Relaxed structures from a DFT study of these cases:
- Cu (Fm-3m)
- pseudomorphic Cu on Ru(0001)

They can include metastable forms and reference structures, such as a clean host or a free molecule. Learned potentials proposed many of the starting structures, and made any amorphous part.

Whole layers (CuRu8), relaxed in r2SCAN+rVV10 with the first 2 atoms held:
9
Lattice="2.6966 0 0 1.3483 2.3353 0 0 0 36.9" pbc="T T F"
Ru 0 0 2
Ru 2.697 1.557 4.127
Ru 0 0 6.245
Ru 2.697 1.557 8.385
Ru 0 0 10.505
Ru 2.697 1.557 12.645
Ru 0 0 14.781
Ru 2.697 1.557 16.84
Cu 0 0 18.921

Whole layers (CuRu8), relaxed in r2SCAN+rVV10 with the first 2 atoms held:
9
Lattice="2.6966 0 0 1.3483 2.3353 0 0 0 36.9" pbc="T T F"
Ru 0 0 2
Ru 2.697 1.557 4.127
Ru 1.348 2.335 6.244
Ru 2.697 1.556 8.383
Ru 1.348 2.335 10.505
Ru 2.697 1.556 12.646
Ru 1.348 2.335 14.772
Ru 2.697 1.556 16.838
Cu 1.348 0.777 18.945

Whole layers (CuRu8), relaxed in PBEsol with the first 2 atoms held:
9
Lattice="2.6911 0 0 1.3456 2.3306 0 0 0 36.8247" pbc="T T F"
Ru 0 0 1.996
Ru 2.691 1.554 4.118
Ru 0 0 6.234
Ru 2.691 1.554 8.371
Ru 0 0 10.489
Ru 2.691 1.554 12.626
Ru 0 0 14.759
Ru 2.691 1.554 16.815
Cu 1.346 2.33 18.892

Whole layers (CuRu8), relaxed in rev-vdW-DF2 with the first 2 atoms held:
9
Lattice="2.7103 0 0 1.3552 2.3472 0 0 0 37.0874" pbc="T T F"
Ru 0 0 2.01
Ru 2.71 1.565 4.148
Ru 0 0 6.277
Ru 2.71 1.565 8.428
Ru 0 0 10.56
Ru 2.71 1.565 12.711
Ru 0 0 14.859
Ru 2.71 1.565 16.927
Cu 0 0 19.037

Whole layers (CuRu8), relaxed in RPBE with the first 2 atoms held:
9
Lattice="2.7344 0 0 1.3672 2.3681 0 0 0 37.4173" pbc="T T F"
Ru 0 0 2.028
Ru 2.734 1.579 4.184
Ru 0 0 6.331
Ru 2.734 1.579 8.5
Ru 0 0 10.649
Ru 2.734 1.579 12.819
Ru 0 0 14.986
Ru 2.734 1.579 17.068
Cu 0 0 19.213

Whole layers (Cu2Ru8), relaxed in r2SCAN+rVV10 with the first 2 atoms held:
10
Lattice="2.6966 0 0 1.3483 2.3353 0 0 0 36.9" pbc="T T F"
Ru 0 0 2
Ru 2.697 1.557 4.127
Ru 1.348 2.335 6.244
Ru 2.697 1.555 8.38
Ru 1.348 2.333 10.503
Ru 2.697 1.554 12.643
Ru 1.348 2.331 14.769
Ru 2.697 1.552 16.837
Cu 1.348 2.33 18.956
Cu 1.348 0.773 20.867

Whole layers (Cu2Ru8), relaxed in r2SCAN+rVV10 with the first 2 atoms held:
10
Lattice="2.6966 0 0 1.3483 2.3353 0 0 0 36.9" pbc="T T F"
Ru 0 0 2
Ru 2.697 1.557 4.127
Ru 0 0 6.245
Ru 2.697 1.556 8.383
Ru 1.348 2.335 10.507
Ru 2.697 1.556 12.648
Ru 1.348 2.335 14.775
Ru 2.697 1.556 16.842
Cu 1.348 2.334 18.965
Cu 2.697 1.556 20.882

Whole layers (Cu2Ru8), relaxed in PBEsol with the first 2 atoms held:
10
Lattice="2.6911 0 0 1.3456 2.3306 0 0 0 36.8247" pbc="T T F"
Ru 0 0 1.996
Ru 2.691 1.554 4.118
Ru 2.691 0.001 6.233
Ru 2.691 1.555 8.368
Ru 2.691 0.002 10.488
Ru 2.691 1.556 12.625
Ru 2.691 0.003 14.75
Ru 2.691 1.557 16.814
Cu 2.691 0.003 18.931
Cu 1.346 0.78 20.845

Whole layers (Cu2Ru8), relaxed in rev-vdW-DF2 with the first 2 atoms held:
10
Lattice="2.7103 0 0 1.3552 2.3472 0 0 0 37.0874" pbc="T T F"
Ru 0 0 2.01
Ru 2.71 1.565 4.148
Ru 1.355 2.346 6.277
Ru 2.71 1.563 8.426
Ru 1.355 2.345 10.56
Ru 2.71 1.562 12.712
Ru 1.355 2.344 14.851
Ru 2.71 1.561 16.93
Cu 1.355 2.342 19.07
Cu 1.355 0.777 21.021

Whole layers (Cu2Ru8), relaxed in RPBE with the first 2 atoms held:
10
Lattice="2.7344 0 0 1.3672 2.3681 0 0 0 37.4173" pbc="T T F"
Ru 0 0 2.028
Ru 2.734 1.579 4.184
Ru 1.367 2.367 6.331
Ru 2.734 1.577 8.498
Ru 1.367 2.366 10.65
Ru 2.734 1.576 12.821
Ru 1.367 2.365 14.978
Ru 2.734 1.576 17.07
Cu 1.367 2.365 19.25
Cu 1.367 0.786 21.255

Whole layers (Cu3Ru8), relaxed in r2SCAN+rVV10 with the first 2 atoms held:
11
Lattice="2.6966 0 0 1.3483 2.3353 0 0 0 36.9" pbc="T T F"
Ru 0 0 2
Ru 2.697 1.557 4.127
Ru 2.697 0.003 6.244
Ru 2.697 1.563 8.382
Ru 2.697 0.009 10.505
Ru 2.697 1.568 12.643
Ru 2.697 0.013 14.772
Ru 2.697 1.571 16.841
Cu 2.697 0.015 18.957
Cu 1.348 0.794 20.905
Cu 2.697 1.573 22.817

Whole layers (Cu3Ru8), relaxed in r2SCAN+rVV10 with the first 2 atoms held:
11
Lattice="2.6966 0 0 1.3483 2.3353 0 0 0 36.9" pbc="T T F"
Ru 0 0 2
Ru 2.697 1.557 4.127
Ru 2.697 0.003 6.244
Ru 2.697 1.563 8.382
Ru 2.697 0.009 10.505
Ru 2.697 1.568 12.643
Ru 2.697 0.013 14.771
Ru 2.697 1.571 16.841
Cu 2.697 0.017 18.956
Cu 1.348 0.798 20.909
Cu 2.697 0.02 22.828

Whole layers (Cu3Ru8), relaxed in PBEsol with the first 2 atoms held:
11
Lattice="2.6911 0 0 1.3456 2.3306 0 0 0 36.8247" pbc="T T F"
Ru 0 0 1.996
Ru 2.691 1.554 4.118
Ru 1.346 2.327 6.232
Ru 2.691 1.547 8.368
Ru 1.346 2.321 10.487
Ru 2.691 1.542 12.622
Ru 1.346 2.317 14.748
Ru 2.691 1.539 16.816
Cu 1.345 2.314 18.928
Cu 1.346 0.759 20.881
Cu 2.691 1.535 22.796

Whole layers (Cu3Ru8), relaxed in rev-vdW-DF2 with the first 2 atoms held:
11
Lattice="2.7103 0 0 1.3552 2.3472 0 0 0 37.0874" pbc="T T F"
Ru 0 0 2.01
Ru 2.71 1.565 4.148
Ru 1.355 2.346 6.277
Ru 2.71 1.563 8.426
Ru 1.355 2.345 10.561
Ru 2.71 1.562 12.711
Ru 1.355 2.344 14.851
Ru 2.71 1.561 16.932
Cu 1.355 2.343 19.07
Cu 1.355 0.778 21.052
Cu 2.71 1.56 23.007

Whole layers (Cu3Ru8), relaxed in RPBE with the first 2 atoms held:
11
Lattice="2.7344 0 0 1.3672 2.3681 0 0 0 37.4173" pbc="T T F"
Ru 0 0 2.028
Ru 2.734 1.579 4.184
Ru 2.734 0.001 6.331
Ru 2.734 1.58 8.498
Ru 2.734 0.002 10.65
Ru 2.734 1.581 12.819
Ru 2.734 0.003 14.977
Ru 2.734 1.581 17.072
Cu 2.734 0.003 19.251
Cu 1.367 0.793 21.291
Cu 2.734 1.582 23.297

Whole layers (CuRu8, net moment 1.4 μB), relaxed in r2SCAN+rVV10 with the first 2 atoms held:
9
Lattice="2.6966 0 0 1.3483 2.3353 0 0 0 36.9" pbc="T T F"
Ru 0 0 2
Ru 2.697 1.557 4.127
Ru 0 0 6.241
Ru 2.697 1.556 8.374
Ru 1.348 2.335 10.518
Ru 2.697 1.556 12.639
Ru 1.348 2.334 14.706
Cu 2.697 1.555 16.838
Ru 1.348 2.333 18.929

Whole layers (CuRu8, net moment 1.4 μB), relaxed in r2SCAN+rVV10 with the first 2 atoms held:
9
Lattice="2.6966 0 0 1.3483 2.3353 0 0 0 36.9" pbc="T T F"
Ru 0 0 2
Ru 2.697 1.557 4.127
Ru 1.348 2.334 6.241
Ru 2.697 1.555 8.376
Ru 1.348 2.333 10.52
Ru 2.697 1.554 12.64
Ru 1.348 2.333 14.709
Cu 2.697 1.555 16.836
Ru 1.348 0.777 18.922

Whole layers (CuRu8), relaxed in PBEsol with the first 2 atoms held:
9
Lattice="2.6911 0 0 1.3456 2.3306 0 0 0 36.8247" pbc="T T F"
Ru 0 0 1.996
Ru 2.691 1.554 4.118
Ru 1.346 2.33 6.23
Ru 2.691 1.552 8.361
Ru 1.346 2.328 10.502
Ru 2.691 1.552 12.62
Ru 1.346 2.329 14.686
Cu 2.691 1.552 16.807
Ru 1.346 0.775 18.862

Whole layers (CuRu8), relaxed in rev-vdW-DF2 with the first 2 atoms held:
9
Lattice="2.7103 0 0 1.3552 2.3472 0 0 0 37.0874" pbc="T T F"
Ru 0 0 2.01
Ru 2.71 1.565 4.148
Ru 2.71 0.001 6.274
Ru 2.71 1.566 8.42
Ru 2.71 0.002 10.576
Ru 2.71 1.568 12.708
Ru 2.71 0.004 14.788
Cu 2.71 1.57 16.933
Ru 1.355 0.788 19.014

Whole layers (CuRu8, net moment 0.1 μB), relaxed in RPBE with the first 2 atoms held:
9
Lattice="2.7344 0 0 1.3672 2.3681 0 0 0 37.4173" pbc="T T F"
Ru 0 0 2.028
Ru 2.734 1.579 4.184
Ru 1.367 2.367 6.328
Ru 2.734 1.577 8.491
Ru 1.367 2.366 10.665
Ru 2.734 1.576 12.816
Ru 1.367 2.366 14.91
Cu 2.734 1.577 17.097
Ru 1.367 0.787 19.211
